Relaxed crystal structures

Bi2CrSbS6 (R-3m), relaxed in r2SCAN+rVV10:
{"group": "R-3m", "cell": {"a": 3.81, "c": 53.185}, "sites": [["Bi", "6c", 0, 0, 0.0928], ["Cr", "3a", 0, 0, 0], ["Sb", "3b", 0, 0, 0.5], ["S", "6c", 0, 0, 0.1977], ["S", "6c", 0, 0, 0.3118], ["S", "6c", 0, 0, 0.3976]]}

Bi2CrSbS6 (P21/m), relaxed in r2SCAN+rVV10:
{"group": "P2_1/m", "cell": {"a": 19.353, "b": 3.805, "c": 16.164, "beta": 128.22}, "sites": [["Cr", "2e", 0.0939, 0.25, 0.0466], ["S", "2e", 0.0561, 0.75, 0.1065], ["S", "2e", 0.2376, 0.25, 0.2136], ["S", "2e", 0.1375, 0.75, 0.9867], ["Bi", "2e", 0.3067, 0.75, 0.1666], ["S", "2e", 0.3168, 0.25, 0.036], ["Bi", "2e", 0.1593, 0.25, 0.8566], ["S", "2e", 0.2204, 0.75, 0.7983], ["Sb", "2e", 0.3839, 0.75, 0.9624], ["S", "2e", 0.4079, 0.25, 0.8764], ["Cr", "2e", 0.5445, 0.25, 0.4512], ["S", "2e", 0.4458, 0.75, 0.3956], ["S", "2e", 0.5158, 0.25, 0.282], ["S", "2e", 0.6516, 0.75, 0.5163], ["Bi", "2e", 0.6369, 0.75, 0.3436], ["S", "2e", 0.78, 0.25, 0.4674], ["Bi", "2e", 0.8166, 0.25, 0.6567], ["S", "2e", 0.9331, 0.75, 0.7012], ["Sb", "2e", 0.9175, 0.75, 0.5303], ["S", "2e", 0.031, 0.25, 0.6173]]}

Bi2CrSbS6 (P21/c), relaxed in r2SCAN+rVV10:
{"group": "P2_1/c", "cell": {"a": 7.749, "b": 13.066, "c": 9.06, "beta": 90.43}, "sites": [["Cr", "4e", 0.1202, 0.0432, 0.1633], ["Sb", "4e", 0.6326, 0.0461, 0.1552], ["Bi", "4e", 0.368, 0.1576, 0.4822], ["Bi", "4e", 0.8762, 0.1573, 0.4931], ["S", "4e", 0.8932, 0.1063, -0.0011], ["S", "4e", 0.3447, 0.1172, 0.0152], ["S", "4e", 0.1211, 0.2034, 0.2923], ["S", "4e", 0.6228, 0.2234, 0.3145], ["S", "4e", 0.3487, 0.9779, 0.3376], ["S", "4e", 0.8956, 0.9832, 0.3331]]}

Bi2CrSbS6 (Pmn21), relaxed in r2SCAN+rVV10:
{"group": "Pmn2_1", "cell": {"a": 3.8, "b": 9.458, "c": 13.122}, "sites": [["Cr", "2a", 0, 0.9154, 0.043], ["S", "2a", 0, 0.0475, 0.1971], ["S", "2a", 0, 0.373, 0.0194], ["Bi", "2a", 0, 0.2537, 0.8308], ["S", "2a", 0, 0.7692, 0.8887], ["S", "2a", 0, 0.2145, 0.6119], ["S", "2a", 0, 0.9346, 0.481], ["Sb", "2a", 0, 0.7821, 0.6387], ["S", "2a", 0, 0.5698, 0.2742], ["Bi", "2a", 0, 0.4061, 0.4579]]}

Bi2CrSbS6 (P21/c), relaxed in r2SCAN+rVV10:
{"group": "P2_1/c", "cell": {"a": 7.798, "b": 12.964, "c": 9.267, "beta": 90.58}, "sites": [["Cr", "4e", 0.1184, 0.0445, 0.1634], ["Bi", "4e", 0.6316, 0.0419, 0.1566], ["Sb", "4e", 0.3622, 0.1586, 0.4656], ["Bi", "4e", 0.876, 0.1559, 0.4929], ["S", "4e", 0.8976, 0.1073, -0.0023], ["S", "4e", 0.3397, 0.1222, 0.0204], ["S", "4e", 0.1222, 0.2048, 0.295], ["S", "4e", 0.6132, 0.2238, 0.3241], ["S", "4e", 0.3428, 0.9812, 0.3367], ["S", "4e", 0.9013, 0.9833, 0.3336]]}

Bi2CrSbS6 (P21/m), relaxed in r2SCAN+rVV10:
{"group": "P2_1/m", "cell": {"a": 19.101, "b": 3.809, "c": 16.062, "beta": 126.61}, "sites": [["Cr", "2e", 0.8853, 0.25, 0.0703], ["S", "2e", 0.8646, 0.75, 0.1485], ["S", "2e", 0.0346, 0.25, 0.219], ["S", "2e", 0.9158, 0.75, -0.0031], ["Bi", "2e", 0.0887, 0.75, 0.1579], ["S", "2e", 0.7295, 0.25, 0.9216], ["Bi", "2e", 0.6856, 0.75, 0.9992], ["S", "2e", 0.5195, 0.75, 0.8092], ["S", "2e", 0.5893, 0.25, 0.0393], ["Sb", "2e", 0.4558, 0.25, 0.8577], ["Cr", "2e", 0.3207, 0.25, 0.4475], ["S", "2e", 0.2235, 0.75, 0.3783], ["S", "2e", 0.3081, 0.25, 0.2883], ["S", "2e", 0.428, 0.75, 0.5079], ["Sb", "2e", 0.4164, 0.75, 0.3427], ["S", "2e", 0.3265, 0.25, 0.6015], ["Bi", "2e", 0.2029, 0.75, 0.5362], ["S", "2e", 0.213, 0.75, 0.7165], ["S", "2e", 0.0597, 0.25, 0.456], ["Bi", "2e", 0.0881, 0.25, 0.6449]]}

Bi2CrSbS6 (P21/m), relaxed in r2SCAN+rVV10:
{"group": "P2_1/m", "cell": {"a": 38.84, "b": 3.811, "c": 15.662, "beta": 53.87}, "sites": [["Cr", "2e", 0.1392, 0.25, 0.0349], ["Cr", "2e", 0.0881, 0.75, 0.9496], ["S", "2e", 0.0909, 0.75, 0.0964], ["S", "2e", 0.137, 0.25, 0.8854], ["S", "2e", 0.1316, 0.25, 0.1985], ["S", "2e", 0.0943, 0.75, 0.7858], ["S", "2e", 0.1911, 0.75, 0.9763], ["S", "2e", 0.0365, 0.25, 0.0092], ["Sb", "2e", 0.1854, 0.75, 0.1486], ["Sb", "2e", 0.0412, 0.25, 0.8382], ["S", "2e", 0.2587, 0.25, 0.0195], ["S", "2e", 0.4715, 0.75, 0.96], ["Bi", "2e", 0.2692, 0.25, 0.8379], ["Bi", "2e", 0.456, 0.75, 0.1479], ["S", "2e", 0.328, 0.75, 0.7693], ["S", "2e", 0.396, 0.25, 0.2046], ["Bi", "2e", 0.3292, 0.75, 0.9442], ["Bi", "2e", 0.401, 0.25, 0.026], ["S", "2e", 0.3892, 0.25, 0.8486], ["S", "2e", 0.3415, 0.75, 0.1112], ["Cr", "2e", 0.1553, 0.25, 0.4462], ["Cr", "2e", 0.0643, 0.75, 0.5456], ["S", "2e", 0.1343, 0.75, 0.3891], ["S", "2e", 0.0849, 0.25, 0.6049], ["S", "2e", 0.2249, 0.25, 0.279], ["S", "2e", 0.995, 0.75, 0.7129], ["S", "2e", 0.1782, 0.75, 0.5071], ["S", "2e", 0.0401, 0.25, 0.4893], ["Sb", "2e", 0.2522, 0.75, 0.3386], ["Sb", "2e", 0.966, 0.25, 0.6639], ["S", "2e", 0.2649, 0.25, 0.4537], ["S", "2e", 0.4496, 0.75, 0.5505], ["Bi", "2e", 0.1929, 0.25, 0.6483], ["Bi", "2e", 0.5246, 0.75, 0.3578], ["S", "2e", 0.2278, 0.75, 0.6906], ["S", "2e", 0.4926, 0.25, 0.2996], ["Bi", "2e", 0.3088, 0.75, 0.5019], ["Bi", "2e", 0.412, 0.25, 0.4816], ["S", "2e", 0.3179, 0.25, 0.6038], ["S", "2e", 0.401, 0.75, 0.383]]}

Bi2CrSbS6 (P21/m), relaxed in r2SCAN+rVV10:
{"group": "P2_1/m", "cell": {"a": 10.912, "b": 3.796, "c": 11.156, "beta": 104.15}, "sites": [["Bi", "2e", 0.1018, 0.25, 0.1804], ["Bi", "2e", 0.6896, 0.25, 0.034], ["Cr", "2e", 0.1383, 0.25, 0.5487], ["Sb", "2e", 0.5709, 0.25, 0.3358], ["S", "2e", 0.1103, 0.25, 0.9429], ["S", "2e", 0.3486, 0.25, 0.5069], ["S", "2e", 0.4459, 0.25, 0.8658], ["S", "2e", 0.7229, 0.25, 0.7859], ["S", "2e", 0.7921, 0.25, 0.3087], ["S", "2e", 0.9358, 0.25, 0.5907]]}

Bi2CrSbS6 (P21/m), relaxed in r2SCAN:
{"group": "P2_1/m", "cell": {"a": 11.018, "b": 3.813, "c": 11.303, "beta": 104.2}, "sites": [["Bi", "2e", 0.1035, 0.25, 0.1764], ["Bi", "2e", 0.6886, 0.25, 0.0353], ["Cr", "2e", 0.1366, 0.25, 0.5492], ["Sb", "2e", 0.5757, 0.25, 0.3359], ["S", "2e", 0.1114, 0.25, 0.9433], ["S", "2e", 0.3466, 0.25, 0.5097], ["S", "2e", 0.4456, 0.25, 0.8671], ["S", "2e", 0.7243, 0.25, 0.7891], ["S", "2e", 0.7933, 0.25, 0.3083], ["S", "2e", 0.9351, 0.25, 0.5885]]}

Bi2CrSbS6 (P21/m), relaxed in r2SCAN:
{"group": "P2_1/m", "cell": {"a": 19.538, "b": 3.82, "c": 16.457, "beta": 127.99}, "sites": [["Cr", "2e", 0.0935, 0.25, 0.0472], ["S", "2e", 0.0543, 0.75, 0.1042], ["S", "2e", 0.2376, 0.25, 0.209], ["S", "2e", 0.1403, 0.75, 0.9918], ["Sb", "2e", 0.2961, 0.75, 0.1583], ["S", "2e", 0.3161, 0.25, 0.0399], ["Bi", "2e", 0.1651, 0.25, 0.8577], ["S", "2e", 0.2228, 0.75, 0.8019], ["Bi", "2e", 0.3949, 0.75, 0.9749], ["S", "2e", 0.4125, 0.25, 0.8777], ["Cr", "2e", 0.5437, 0.25, 0.4531], ["S", "2e", 0.4457, 0.75, 0.3959], ["S", "2e", 0.5257, 0.25, 0.2926], ["S", "2e", 0.6514, 0.75, 0.5159], ["Sb", "2e", 0.6384, 0.75, 0.3557], ["S", "2e", 0.7803, 0.25, 0.4729], ["Bi", "2e", 0.8238, 0.25, 0.6605], ["S", "2e", 0.9366, 0.75, 0.7053], ["Bi", "2e", 0.9174, 0.75, 0.5253], ["S", "2e", 0.0371, 0.25, 0.6193]]}
